Relaxed structures from a DFT study of a Si dangling bond (backed by three C) near the interface of Al2O3 on 4H-SiC(0001)

They can include metastable forms and reference structures, such as a clean host or a free molecule. Learned potentials proposed many of the starting structures, and made any amorphous part.

A reaction's end (Al50C75H5O82Si75, net moment 1 μB), relaxed in r2SCAN:
287
Lattice="11.0974 0 0 -0.4268 11.0892 0 0.2194 0.2714 24.2736" pbc="T T T"
C 8.168 0.786 0.119
C 10.315 3.07 0.22
C 7.303 3.736 0.211
C 4.27 4.428 0.171
C 6.474 6.646 0.22
C 0.426 8.198 0.203
C 5.574 9.617 0.176
C 0.046 0.081 0.291
C 5.163 1.507 0.31
C 3.418 7.502 0.276
C 8.665 8.904 0.258
C 2.577 10.466 0.281
C 2.202 2.326 0.373
C 1.281 5.226 0.373
C 9.448 5.97 0.423
Si 6.474 0.255 0.799
Si 8.595 2.511 0.789
Si 5.596 3.26 0.838
Si 4.728 6.179 0.762
Si 6.88 8.39 0.788
Si 0.447 1.83 0.881
Si 7.719 5.44 0.899
Si 1.692 7.007 0.864
Si 3.912 9.197 0.898
Si 0.862 9.887 0.881
Si 8.989 10.673 0.854
Si 3.48 1.063 0.979
Si 2.626 4.046 0.998
Si 10.694 4.731 1.05
Si 9.903 7.69 0.985
C 6.458 0.29 2.72
C 8.589 2.514 2.723
C 5.591 3.261 2.745
C 4.725 6.218 2.702
C 6.896 8.431 2.709
C 3.462 1.052 2.822
C 0.48 1.796 2.776
C 2.607 4.018 2.843
C 7.722 5.464 2.785
C 1.738 6.961 2.772
C 9.87 7.699 2.839
C 3.879 9.197 2.772
C 0.903 9.918 2.773
C 9.012 10.661 2.752
C 10.707 4.734 2.88
Si 1.745 0.551 3.416
Si 9.858 1.296 3.393
Si 6.882 2.021 3.362
Si 3.902 2.783 3.432
Si 8.986 4.228 3.43
Si 6.007 4.989 3.384
Si 3.035 5.753 3.411
Si 8.149 7.197 3.405
Si 5.175 7.941 3.354
Si 2.176 8.685 3.409
Si 10.288 9.434 3.416
Si 7.306 10.156 3.373
Si 4.333 10.904 3.408
Si 0.899 3.505 3.458
Si 0.049 6.472 3.459
C 1.75 0.551 5.305
C 9.86 1.297 5.295
C 6.874 2.026 5.271
C 3.892 2.774 5.315
C 0.901 3.505 5.333
C 8.998 4.241 5.316
C 6.01 4.992 5.282
C 3.034 5.739 5.304
C 0.047 6.468 5.334
C 8.148 7.206 5.298
C 5.168 7.945 5.265
C 2.18 8.683 5.302
C 10.289 9.434 5.304
C 7.301 10.159 5.275
C 4.318 10.905 5.295
Si 6.452 0.302 5.912
Si 3.461 1.045 5.926
Si 0.471 1.779 5.937
Si 8.57 2.519 5.928
Si 5.605 3.267 5.917
Si 2.61 4.01 5.936
Si 10.71 4.739 5.947
Si 7.719 5.48 5.922
Si 4.741 6.226 5.919
Si 1.755 6.96 5.944
Si 9.856 7.706 5.93
Si 6.869 8.44 5.914
Si 3.892 9.177 5.917
Si 0.901 9.914 5.931
Si 9.004 10.66 5.919
C 6.442 0.302 7.799
C 3.459 1.046 7.81
C 0.475 1.778 7.821
C 8.566 2.523 7.819
C 5.607 3.271 7.803
C 2.608 4.006 7.821
C 10.711 4.739 7.83
C 7.728 5.486 7.804
C 4.741 6.227 7.808
C 1.752 6.951 7.826
C 9.857 7.709 7.808
C 6.865 8.444 7.802
C 3.888 9.182 7.811
C 0.903 9.905 7.815
C 9.002 10.661 7.806
Si 8.137 0.793 8.44
Si 5.172 1.545 8.428
Si 2.187 2.281 8.448
Si 10.279 3.005 8.44
Si 4.321 4.495 8.435
Si 9.431 5.989 8.447
Si 6.455 6.716 8.442
Si 3.458 7.46 8.445
Si 8.569 8.935 8.444
Si 10.719 11.134 8.438
Si 7.302 3.779 8.462
Si 1.325 5.228 8.466
Si 0.468 8.179 8.454
Si 5.593 9.67 8.459
Si 2.606 10.412 8.451
C 8.119 0.79 10.337
C 5.169 1.554 10.301
C 10.267 2.993 10.321
C 4.317 4.48 10.328
C 9.445 6.004 10.321
C 6.466 6.717 10.323
C 3.443 7.466 10.338
C 0.474 8.165 10.35
C 8.564 8.942 10.329
C 10.724 11.119 10.324
C 2.192 2.286 10.359
C 7.305 3.8 10.387
C 1.323 5.212 10.377
C 5.585 9.668 10.371
C 2.602 10.422 10.356
Si 3.477 1.06 10.947
Si 0.471 1.766 10.905
Si 8.552 2.511 10.901
Si 4.749 6.226 10.893
Si 8.995 10.662 10.915
Si 6.407 0.311 10.98
Si 5.6 3.266 10.956
Si 2.62 4.008 10.964
Si 10.679 4.733 10.951
Si 7.769 5.55 11.03
Si 1.754 6.93 10.974
Si 9.851 7.724 10.963
Si 6.862 8.428 11.002
Si 3.879 9.179 10.97
Si 0.902 9.881 10.959
H 0.501 1.72 12.379
O 10.532 4.675 12.532
O 6.21 0.405 12.621
O 3.605 1.124 12.62
O 8.439 2.443 12.566
O 5.564 3.175 12.633
O 2.781 4.016 12.642
O 1.864 6.897 12.632
O 9.739 7.899 12.621
O 6.877 8.277 12.614
O 3.802 9.282 12.622
O 0.88 9.677 12.607
O 9.076 10.737 12.551
O 7.935 5.734 12.667
H 5.769 5.647 13.512
H 5.343 7.114 13.509
Al 4.274 10.864 13.51
Al 3.888 2.789 13.621
Al 8.137 7.453 13.561
Al 6.885 2.304 13.714
Al 9.347 4.068 13.675
Al 1.97 8.473 13.705
Al 10.18 9.447 13.699
Al 9.578 1.042 13.76
O 5.069 6.238 13.83
Al 2.676 5.438 13.953
O 10.341 2.614 14.137
O 10.519 11.137 14.399
O 7.97 1.016 14.608
O 5.075 1.79 14.617
O 7.708 3.759 14.578
O 8.689 8.946 14.615
O 2.711 10.16 14.605
O 2.083 1.755 14.798
O 3.863 4.229 14.812
O 2.812 7.117 14.773
O 0.442 8.727 14.786
O 1.278 4.597 14.941
Al 1.132 11.118 14.86
Al 0.728 2.857 15.037
O 9.765 5.185 15.068
O 5.196 10.363 15.12
O 7.679 6.827 15.242
Al 7.948 5.127 15.73
Al 6.688 11.154 15.769
Al 0.152 5.511 15.968
Al 3.835 9.598 16.057
Al 8.159 8.395 16.224
Al 4.743 1.385 16.288
Al 4.44 4.392 16.452
Al 2.83 7.172 16.523
O 10.996 2.401 16.617
Al 0.377 8.626 16.611
O 0.619 10.721 16.599
O 0.967 6.897 16.682
O 6.237 4.381 16.76
O 4.523 7.993 16.844
O 6.413 1.378 16.881
O 2.31 8.896 16.854
O 7.377 10.015 16.91
O 3.499 11.105 17.022
O 4.079 2.774 17.187
O 9.709 8.484 17.151
O 8.876 5.058 17.327
O 3.253 5.538 17.283
Al 0.254 0.965 17.569
O 0.345 4.706 17.629
Al 6.862 2.943 17.689
Al 10.045 3.572 17.731
O 7.294 7.446 17.715
Al 1.938 10.457 17.849
O 8.544 2.612 18.066
Al 5.631 7.774 18.211
O 1.869 1.114 18.378
Al 1.865 5.185 18.416
Al 8.641 6.474 18.363
O 9.679 11.223 18.54
Al 3.288 2.133 18.623
O 0.581 9.087 18.613
Al 7.118 10.312 18.686
O 5.546 9.477 18.895
Al 9.9 9.089 18.973
O 10.645 2.609 19.213
O 2.376 3.576 19.219
Al 9.159 1.457 19.389
O 6.175 3.454 19.356
O 9.821 7.245 19.417
O 2.692 10.012 19.355
O 7.375 0.816 19.547
O 4.611 1.182 19.488
O 5.36 6.454 19.518
O 8.189 9.307 19.613
O 1.685 6.45 19.685
Al 4.309 10.462 19.678
O 8.134 5.511 19.772
Al 1.78 8.431 19.829
Al 6.475 5.112 19.945
Al 1.007 2.848 20.116
Al 5.932 2.043 20.454
O 3.385 8.137 20.597
Al 9.433 6.292 20.922
O 10.207 9.703 20.949
O 1.519 1.373 21.037
Al 4.423 6.894 21.06
O 9.622 1.167 21.193
O 0.664 4.19 21.184
Al 1.501 5.82 21.429
Al 8.518 9.188 21.407
O 4.515 10.329 21.442
Al 11.159 0.265 21.484
O 1.367 9.091 21.517
O 4.424 2.562 21.599
O 3.417 5.474 21.599
O 11.018 6.85 21.736
O 8.28 7.399 21.711
O 7.208 2.338 21.792
O 6.442 5.144 21.783
O 5.728 7.881 21.853
O 9.245 4.694 22.018
Al 3.026 9.334 22.039
O 7.271 10.364 21.965
Al 2.986 1.444 22.124
Al 8.267 0.944 22.379
Al 7.656 3.957 22.52
Al -0.007 8.528 22.526
Al 5.757 9.6 22.487
Al 3.937 4.068 22.613
Al 6.882 6.785 22.567
Al 10.838 4.205 22.736
O 2.751 10.963 23.03
O 0.383 0.357 23.139
O 3.513 8.037 23.12
O 9.364 9.151 23.116
O 2.6 2.821 23.17
O 1.224 5.257 23.218
H 5.357 1.77 23.489
H 9.72 6.29 23.609

A reaction's end (Al50C75H5O82Si75, net moment 1 μB), relaxed in r2SCAN:
287
Lattice="11.0974 0 0 -0.4268 11.0892 0 0.2194 0.2714 24.2736" pbc="T T T"
C 8.167 0.792 0.12
C 10.318 3.076 0.221
C 7.305 3.742 0.208
C 4.272 4.434 0.17
C 6.475 6.652 0.22
C 0.427 8.204 0.198
C 5.574 9.624 0.175
C 0.048 0.086 0.289
C 5.165 1.514 0.309
C 3.422 7.511 0.279
C 8.665 8.909 0.26
C 2.578 10.473 0.278
C 2.203 2.333 0.371
C 1.284 5.234 0.373
C 9.451 5.976 0.421
Si 6.474 0.262 0.797
Si 8.597 2.517 0.786
Si 5.599 3.268 0.835
Si 4.73 6.186 0.76
Si 6.88 8.397 0.785
Si 8.99 10.679 0.85
Si 0.449 1.837 0.879
Si 7.722 5.446 0.895
Si 1.693 7.015 0.86
Si 3.913 9.206 0.897
Si 0.863 9.893 0.876
Si 3.481 1.07 0.974
Si 2.629 4.053 0.994
Si 10.696 4.739 1.048
Si 9.905 7.697 0.981
C 6.461 0.301 2.719
C 8.593 2.526 2.721
C 5.595 3.273 2.743
C 4.728 6.228 2.701
C 6.898 8.442 2.708
C 9.016 10.672 2.75
C 3.465 1.064 2.819
C 0.484 1.808 2.774
C 2.61 4.029 2.841
C 7.725 5.474 2.783
C 1.742 6.972 2.769
C 9.874 7.71 2.837
C 3.882 9.209 2.772
C 0.906 9.928 2.77
C 10.71 4.745 2.879
Si 5.178 7.953 3.35
Si 1.749 0.563 3.41
Si 9.861 1.308 3.388
Si 6.885 2.034 3.357
Si 3.906 2.795 3.428
Si 8.989 4.24 3.428
Si 6.011 5.001 3.38
Si 3.038 5.765 3.408
Si 8.153 7.208 3.399
Si 2.179 8.696 3.404
Si 10.292 9.445 3.41
Si 7.309 10.167 3.369
Si 4.336 10.917 3.404
Si 0.903 3.517 3.455
Si 0.053 6.483 3.455
C 1.755 0.567 5.299
C 9.865 1.312 5.291
C 6.879 2.044 5.267
C 3.897 2.791 5.312
C 0.907 3.521 5.331
C 9.002 4.258 5.316
C 6.016 5.009 5.28
C 3.038 5.755 5.301
C 0.052 6.483 5.332
C 8.153 7.221 5.294
C 5.172 7.961 5.262
C 2.183 8.699 5.298
C 10.294 9.449 5.299
C 7.306 10.173 5.272
C 4.323 10.921 5.29
Si 6.457 0.321 5.901
Si 3.465 1.062 5.918
Si 0.476 1.796 5.931
Si 8.576 2.536 5.922
Si 5.61 3.284 5.913
Si 2.616 4.027 5.934
Si 10.717 4.755 5.943
Si 7.722 5.498 5.921
Si 4.746 6.243 5.913
Si 1.759 6.977 5.94
Si 9.862 7.722 5.922
Si 6.873 8.453 5.907
Si 3.894 9.195 5.909
Si 0.905 9.931 5.924
Si 9.009 10.676 5.912
C 6.449 0.325 7.787
C 3.465 1.068 7.801
C 0.481 1.797 7.814
C 8.575 2.542 7.812
C 5.615 3.293 7.8
C 2.616 4.028 7.82
C 10.719 4.758 7.826
C 7.731 5.51 7.808
C 4.745 6.247 7.8
C 1.758 6.974 7.823
C 9.863 7.727 7.802
C 6.869 8.458 7.801
C 3.89 9.204 7.802
C 0.908 9.928 7.808
C 9.008 10.679 7.801
Si 8.144 0.814 8.431
Si 5.177 1.567 8.416
Si 2.193 2.302 8.442
Si 10.288 3.024 8.436
Si 4.33 4.52 8.435
Si 9.439 6.006 8.443
Si 6.446 6.729 8.446
Si 3.466 7.48 8.442
Si 0.475 8.203 8.444
Si 8.578 8.953 8.425
Si 5.595 9.697 8.432
Si 2.61 10.438 8.443
Si 10.725 11.157 8.432
Si 7.314 3.798 8.458
Si 1.331 5.25 8.469
C 8.128 0.81 10.325
C 5.178 1.582 10.286
C 2.199 2.311 10.348
C 10.281 3.013 10.315
C 4.338 4.52 10.319
C 9.452 6.023 10.315
C 6.44 6.735 10.344
C 3.462 7.491 10.322
C 0.476 8.198 10.337
C 8.57 8.958 10.324
C 5.593 9.703 10.345
C 2.608 10.454 10.348
C 10.727 11.144 10.319
C 7.33 3.823 10.382
C 1.331 5.242 10.385
Si 3.486 1.097 10.947
Si 0.482 1.791 10.907
Si 8.572 2.528 10.904
Si 5.623 3.299 10.926
Si 9.864 7.733 10.947
Si 6.864 8.458 10.882
Si 3.883 9.21 10.944
Si 9.002 10.686 10.908
Si 6.415 0.347 10.97
Si 2.64 4.031 10.953
Si 10.686 4.749 10.958
Si 7.773 5.577 11.03
Si 4.728 6.248 10.977
Si 1.765 6.976 10.955
Si 0.907 9.913 10.954
H 0.511 1.74 12.381
O 10.511 4.67 12.533
O 9.064 10.72 12.545
O 6.222 0.425 12.61
O 3.623 1.187 12.615
O 8.473 2.41 12.563
O 5.632 3.188 12.595
O 2.844 4.052 12.617
O 7.93 5.818 12.644
O 4.6 6.237 12.585
O 1.894 6.995 12.607
O 9.736 7.907 12.605
O 6.89 8.36 12.605
O 3.869 9.344 12.591
O 0.886 9.716 12.6
H 5.999 8.206 12.985
Al 4.256 10.934 13.5
Al 4.026 2.945 13.553
Al 3.239 5.746 13.611
Al 8.212 7.36 13.6
Al 6.923 2.311 13.704
Al 9.436 4.024 13.745
Al 2.013 8.524 13.692
Al 10.168 9.433 13.694
Al 9.569 1.02 13.772
O 10.37 2.558 14.175
O 10.458 11.084 14.436
O 7.962 1.004 14.614
O 5.079 1.861 14.597
O 7.759 3.74 14.564
H 5.435 7.687 14.618
O 8.696 8.866 14.611
O 2.723 10.131 14.584
O 4.061 4.446 14.709
O 2.992 7.212 14.718
O 0.479 8.773 14.776
O 2.041 1.585 14.946
Al 1.078 10.992 14.894
Al 0.744 2.738 15.144
O 9.768 5.225 15.068
O 5.178 10.421 15.116
O 1.299 4.377 15.152
O 7.624 6.793 15.244
Al 7.927 5.095 15.729
Al 6.673 11.178 15.799
Al 0.197 5.412 15.964
Al 3.835 9.575 16.037
Al 4.697 1.375 16.243
Al 8.146 8.37 16.241
Al 4.429 4.401 16.421
Al 2.841 7.141 16.475
O 0.996 6.858 16.589
Al 0.38 8.583 16.615
O 0.569 10.625 16.638
O 10.923 2.337 16.691
O 6.228 4.364 16.747
O 2.314 8.862 16.844
O 6.369 1.383 16.879
O 4.538 7.987 16.851
O 7.372 10.007 16.907
O 3.485 11.084 17.01
O 4.027 2.776 17.125
O 9.706 8.442 17.147
O 8.828 5.009 17.324
O 3.258 5.534 17.28
Al 0.226 0.891 17.582
Al 6.843 2.938 17.691
O 0.28 4.728 17.712
O 7.296 7.429 17.718
Al 10.02 3.545 17.776
Al 1.938 10.422 17.842
O 8.512 2.583 18.096
Al 5.633 7.763 18.222
O 1.849 1.075 18.367
Al 1.855 5.169 18.405
Al 8.64 6.434 18.356
Al 3.26 2.116 18.576
O 0.581 9.027 18.624
O 9.653 11.189 18.577
Al 7.125 10.292 18.697
O 5.549 9.466 18.899
Al 9.899 9.045 18.982
O 2.361 3.552 19.199
O 10.6 2.607 19.278
O 2.697 9.983 19.345
Al 9.139 1.441 19.416
O 6.152 3.446 19.355
O 9.815 7.213 19.413
O 4.589 1.183 19.466
O 5.364 6.444 19.522
O 7.353 0.788 19.566
O 8.186 9.274 19.621
O 1.7 6.436 19.682
Al 4.308 10.464 19.662
O 8.131 5.487 19.776
Al 1.79 8.403 19.83
Al 6.471 5.097 19.948
Al 0.996 2.841 20.116
Al 5.914 2.031 20.449
O 3.388 8.123 20.61
Al 9.434 6.273 20.921
O 1.513 1.363 21.032
O 10.209 9.678 20.961
Al 4.43 6.882 21.059
O 9.607 1.133 21.212
O 0.682 4.183 21.193
Al 1.508 5.813 21.423
Al 8.513 9.174 21.415
O 4.514 10.329 21.429
Al 11.154 0.25 21.485
O 1.372 9.087 21.515
O 4.422 2.55 21.6
O 3.424 5.466 21.601
O 11.022 6.842 21.73
O 8.288 7.383 21.719
O 7.202 2.331 21.789
O 6.44 5.135 21.787
O 5.732 7.872 21.852
O 9.251 4.682 22.019
Al 3.028 9.334 22.032
O 7.265 10.348 21.973
Al 2.977 1.441 22.118
Al 8.251 0.932 22.384
Al 7.658 3.948 22.516
Al -0.008 8.525 22.514
Al 5.746 9.591 22.483
Al 3.942 4.061 22.611
Al 6.884 6.777 22.567
Al 10.846 4.204 22.735
O 2.757 10.964 23.028
O 0.398 0.362 23.138
O 3.527 8.053 23.126
O 9.361 9.152 23.121
O 2.6 2.821 23.169
O 1.228 5.262 23.22
H 5.359 1.777 23.489
H 9.724 6.295 23.607

A reaction's end (Al50C75H5O82Si75, net moment 1 μB), relaxed in r2SCAN:
287
Lattice="11.0974 0 0 -0.4268 11.0892 0 0.2194 0.2714 24.2736" pbc="T T T"
C 8.169 0.786 0.119
C 10.317 3.068 0.219
C 7.305 3.735 0.21
C 4.272 4.427 0.172
C 6.476 6.645 0.22
C 0.429 8.196 0.203
C 5.576 9.617 0.176
C 0.048 0.079 0.291
C 5.165 1.506 0.31
C 3.421 7.501 0.276
C 8.668 8.902 0.258
C 2.579 10.465 0.282
C 2.204 2.325 0.373
C 1.283 5.225 0.374
C 9.45 5.968 0.423
Si 6.476 0.254 0.8
Si 8.596 2.51 0.789
Si 5.599 3.259 0.839
Si 4.731 6.178 0.763
Si 6.882 8.389 0.788
Si 0.449 1.829 0.881
Si 7.721 5.438 0.9
Si 1.694 7.005 0.865
Si 3.914 9.196 0.899
Si 0.864 9.885 0.881
Si 8.991 10.671 0.854
Si 3.482 1.061 0.979
Si 2.629 4.044 0.999
Si 9.905 7.688 0.985
Si 10.695 4.729 1.05
C 6.461 0.287 2.721
C 8.591 2.513 2.723
C 5.594 3.26 2.746
C 4.728 6.216 2.703
C 6.898 8.429 2.71
C 3.464 1.05 2.822
C 0.483 1.794 2.776
C 2.61 4.016 2.844
C 7.724 5.462 2.786
C 1.742 6.958 2.772
C 9.873 7.697 2.839
C 3.882 9.195 2.773
C 0.906 9.916 2.773
C 9.014 10.658 2.752
C 10.709 4.732 2.88
Si 1.747 0.549 3.415
Si 9.86 1.294 3.392
Si 6.884 2.019 3.363
Si 3.905 2.781 3.432
Si 8.987 4.226 3.431
Si 6.01 4.987 3.386
Si 3.039 5.751 3.413
Si 8.151 7.195 3.406
Si 5.178 7.938 3.356
Si 2.179 8.682 3.409
Si 10.291 9.432 3.416
Si 7.308 10.153 3.375
Si 4.336 10.902 3.409
Si 0.902 3.503 3.458
Si 0.052 6.469 3.459
C 1.753 0.549 5.304
C 9.862 1.295 5.293
C 6.876 2.023 5.272
C 3.896 2.771 5.314
C 0.905 3.503 5.332
C 8.999 4.239 5.318
C 6.014 4.99 5.286
C 3.039 5.736 5.306
C 0.051 6.465 5.333
C 8.151 7.203 5.299
C 5.171 7.941 5.267
C 2.183 8.681 5.302
C 10.292 9.432 5.303
C 7.303 10.155 5.277
C 4.32 10.901 5.296
Si 6.454 0.298 5.913
Si 3.464 1.042 5.925
Si 0.473 1.777 5.936
Si 8.573 2.517 5.928
Si 5.607 3.264 5.919
Si 2.614 4.007 5.936
Si 10.713 4.736 5.946
Si 7.721 5.48 5.928
Si 4.746 6.224 5.926
Si 1.758 6.958 5.944
Si 9.86 7.703 5.928
Si 6.871 8.434 5.92
Si 3.894 9.173 5.919
Si 0.903 9.911 5.931
Si 9.006 10.658 5.918
C 6.443 0.297 7.799
C 3.462 1.043 7.808
C 0.477 1.776 7.819
C 8.568 2.519 7.818
C 5.61 3.269 7.805
C 2.613 4.003 7.82
C 10.714 4.735 7.828
C 7.731 5.486 7.812
C 4.747 6.224 7.818
C 1.756 6.949 7.826
C 9.862 7.705 7.805
C 6.868 8.436 7.81
C 3.89 9.175 7.812
C 0.907 9.903 7.815
C 9.004 10.659 7.802
Si 8.138 0.789 8.44
Si 5.175 1.542 8.427
Si 2.189 2.276 8.445
Si 10.28 3.002 8.44
Si 4.325 4.494 8.442
Si 9.436 5.987 8.45
Si 8.577 8.932 8.439
Si 2.61 10.41 8.45
Si 10.721 11.132 8.434
Si 7.306 3.778 8.462
Si 1.328 5.224 8.458
Si 6.456 6.709 8.468
Si 3.462 7.452 8.453
Si 0.471 8.176 8.453
Si 5.594 9.664 8.46
C 8.115 0.783 10.336
C 5.172 1.552 10.3
C 10.266 2.989 10.322
C 4.319 4.478 10.336
C 9.456 6.003 10.322
C 3.442 7.455 10.349
C 0.477 8.164 10.35
C 8.575 8.942 10.314
C 10.725 11.119 10.318
C 2.192 2.279 10.355
C 7.31 3.798 10.383
C 1.329 5.207 10.363
C 6.466 6.706 10.365
C 5.581 9.658 10.368
C 2.608 10.421 10.355
Si 3.482 1.061 10.949
Si 0.47 1.763 10.904
Si 8.546 2.506 10.898
Si 5.607 3.266 10.943
Si 2.619 4.001 10.949
Si 10.693 4.729 10.947
Si 0.904 9.885 10.949
Si 8.995 10.659 10.909
Si 6.402 0.298 10.981
Si 7.79 5.539 11.05
Si 4.745 6.219 10.955
Si 1.746 6.922 10.967
Si 9.852 7.726 10.972
Si 6.878 8.434 11
Si 3.875 9.166 10.963
H 0.503 1.715 12.379
O 10.61 4.665 12.533
O 9.078 10.75 12.543
O 6.181 0.364 12.616
O 3.611 1.135 12.628
O 8.418 2.455 12.561
O 5.568 3.185 12.62
O 2.747 4.003 12.637
O 1.819 6.872 12.639
O 9.745 7.908 12.628
O 6.954 8.355 12.596
O 3.757 9.252 12.623
O 0.892 9.695 12.597
O 8.064 5.681 12.68
Al 4.257 10.839 13.491
Al 3.929 2.83 13.583
Al 9.332 4.133 13.633
Al 8.097 7.442 13.575
Al 9.56 1.06 13.75
Al 6.888 2.356 13.744
O 5.54 6.341 13.723
Al 1.994 8.507 13.667
Al 10.159 9.455 13.693
Al 2.505 5.422 13.904
H 5.217 5.47 13.995
H 4.869 6.961 14.036
O 10.307 2.638 14.126
O 10.499 11.151 14.402
O 7.955 1.035 14.604
O 5.095 1.888 14.633
O 7.708 3.779 14.592
O 8.685 8.967 14.622
O 2.718 10.167 14.602
O 3.907 4.362 14.745
O 2.891 7.088 14.724
O 2.055 1.741 14.821
O 0.467 8.762 14.769
Al 1.113 11.102 14.855
Al 0.689 2.829 15.033
O 1.256 4.572 14.959
O 9.769 5.197 15.06
O 5.174 10.417 15.13
O 7.737 6.848 15.287
Al 7.966 5.142 15.727
Al 6.689 11.172 15.773
Al 0.13 5.503 15.986
Al 3.83 9.618 16.067
Al 8.175 8.412 16.229
Al 4.739 1.387 16.271
Al 4.422 4.394 16.44
Al 2.833 7.168 16.49
O 10.972 2.402 16.624
O 0.972 6.903 16.621
Al 0.379 8.636 16.593
O 0.609 10.707 16.6
O 6.212 4.387 16.765
O 4.531 7.996 16.82
O 2.315 8.891 16.844
O 6.401 1.387 16.888
O 7.375 10.028 16.911
O 3.482 11.119 17.027
O 4.039 2.778 17.151
O 9.721 8.498 17.154
O 8.881 5.061 17.328
O 3.242 5.54 17.272
Al 0.242 0.957 17.559
O 0.342 4.715 17.64
Al 6.853 2.954 17.688
Al 10.037 3.574 17.746
O 7.295 7.46 17.729
Al 1.925 10.453 17.855
O 8.533 2.619 18.076
Al 5.628 7.777 18.206
O 1.851 1.11 18.378
Al 1.871 5.178 18.422
Al 8.633 6.476 18.366
O 9.671 11.229 18.542
Al 3.278 2.126 18.602
O 0.589 9.084 18.615
Al 7.118 10.313 18.688
O 5.54 9.481 18.886
Al 9.905 9.087 18.976
O 10.634 2.621 19.226
O 2.376 3.569 19.214
Al 9.152 1.462 19.395
O 6.165 3.458 19.356
O 9.821 7.243 19.414
O 2.696 10.01 19.353
O 4.604 1.189 19.477
O 5.354 6.457 19.515
O 7.368 0.815 19.553
O 8.191 9.309 19.614
O 1.69 6.448 19.683
Al 4.31 10.47 19.675
O 8.13 5.509 19.771
Al 1.784 8.429 19.832
Al 6.47 5.114 19.945
Al 1.006 2.844 20.117
Al 5.927 2.045 20.453
O 3.386 8.137 20.6
Al 9.434 6.29 20.921
O 10.21 9.702 20.946
O 1.519 1.371 21.037
Al 4.425 6.895 21.062
O 9.62 1.164 21.196
O 0.671 4.189 21.185
Al 1.504 5.82 21.43
Al 8.519 9.188 21.408
O 4.518 10.332 21.438
Al 11.158 0.264 21.485
O 1.37 9.092 21.519
O 4.425 2.559 21.6
O 3.419 5.473 21.599
O 11.021 6.85 21.733
O 8.283 7.399 21.71
O 7.208 2.34 21.79
O 6.441 5.146 21.783
O 5.731 7.882 21.851
O 9.248 4.693 22.016
Al 3.028 9.335 22.04
O 7.272 10.363 21.966
Al 2.986 1.443 22.124
Al 8.265 0.945 22.381
Al 7.657 3.958 22.519
Al -0.004 8.527 22.528
Al 5.758 9.601 22.486
Al 3.939 4.067 22.614
Al 6.885 6.786 22.567
Al 10.841 4.204 22.735
O 2.754 10.962 23.03
O 0.388 0.355 23.139
O 3.517 8.037 23.12
O 9.367 9.15 23.116
O 2.6 2.821 23.171
O 1.226 5.258 23.218
H 5.36 1.769 23.49
H 9.722 6.288 23.609
